Relaxed structures from a DFT study of the aqueous cleavage of the Si-N bond of Si(NH2)2-NH in the ring Si(NH2)2NH(SiH2NH) (a cluster model of silicon nitride) by OH⁻; 3 further explicit waters

They can include metastable forms and fragments. Learned potentials proposed many of the starting structures.

The reactants' complex (15 H, 4 N, 4 O and 2 Si atoms, charge -1, singlet), relaxed in B3LYP-D4 in a continuum of water:
25
pbc="F F F"
N 0.172 2.082 0.656
Si -0.472 1.216 -0.682
N 0.884 0.983 -1.719
N -1.319 -0.272 -0.409
Si -2.829 0.352 -0.979
N -1.991 1.844 -1.257
O 2.911 -0.595 -0.295
O 0.496 0.12 2.838
O 1.579 -1.93 1.567
O -0.322 -3.097 0.281
H 0.376 0.774 2.115
H 1.134 2.417 0.627
H 0.737 0.429 -2.562
H 1.47 1.788 -1.94
H -0.999 -1.215 -0.19
H -3.933 0.422 0.016
H -3.382 -0.32 -2.187
H -2.308 2.787 -1.454
H -0.422 2.749 1.145
H 2.423 -1.113 0.419
H 0.072 -3.468 -0.521
H 0.92 -0.676 2.387
H 2.128 -2.514 2.108
H 2.213 -0.084 -0.762
H 0.462 -2.679 0.796

The products' complex (15 H, 4 N, 4 O and 2 Si atoms, charge -1, singlet), relaxed in B3LYP-D4 in a continuum of water:
25
pbc="F F F"
N -0.683 1.132 -2.232
Si -0.336 1.02 -0.511
N 0.222 2.457 0.279
N 1.054 -0.034 -0.49
Si 2.273 -0.268 0.695
N 1.652 -0.949 2.176
O -1.659 0.507 0.232
O -1.019 0.017 2.789
O -2.286 -1.962 -0.272
O -1.329 -1.55 -2.906
H -1.533 1.647 -2.467
H 0.071 1.491 -2.82
H -0.473 3.124 0.608
H 1.029 2.954 -0.095
H 1.079 -0.715 -1.25
H 2.919 0.998 1.118
H 3.295 -1.144 0.057
H 1.376 -1.932 2.143
H -2.037 -0.997 -0.051
H -1.314 0.226 1.855
H -0.089 -0.282 2.656
H -1.683 -2.503 0.258
H 2.231 -0.806 3.007
H -1.679 -1.831 -2.031
H -1.08 -0.599 -2.747

An intermediate (15 H, 4 N, 4 O and 2 Si atoms, charge -1, singlet), relaxed in B3LYP-D4 in a continuum of water:
25
pbc="F F F"
N 0.852 -0.783 -1.556
Si -0.357 -0.661 -0.267
N -0.678 -2.057 0.787
N 0.945 0.095 0.984
Si -0.07 1.434 1.34
N -1.157 0.879 0.14
O 1.41 1.714 -2.546
O 3.156 1.239 -0.241
O -1.612 -1.145 -1.434
O -2.852 -1.029 2.183
H 2.376 0.797 0.221
H 0.611 -1.408 -2.324
H 0.049 -2.315 1.453
H -1.013 -2.898 0.319
H 1.347 -0.476 1.727
H -0.599 1.496 2.737
H 0.506 2.789 1.086
H -1.943 1.305 -0.34
H 1.799 -0.989 -1.243
H 0.734 2.318 -2.202
H -2.074 -1.472 1.729
H 2.756 1.542 -1.079
H -2.502 -1.044 -1.073
H 1.13 0.802 -2.212
H -2.815 -0.133 1.812
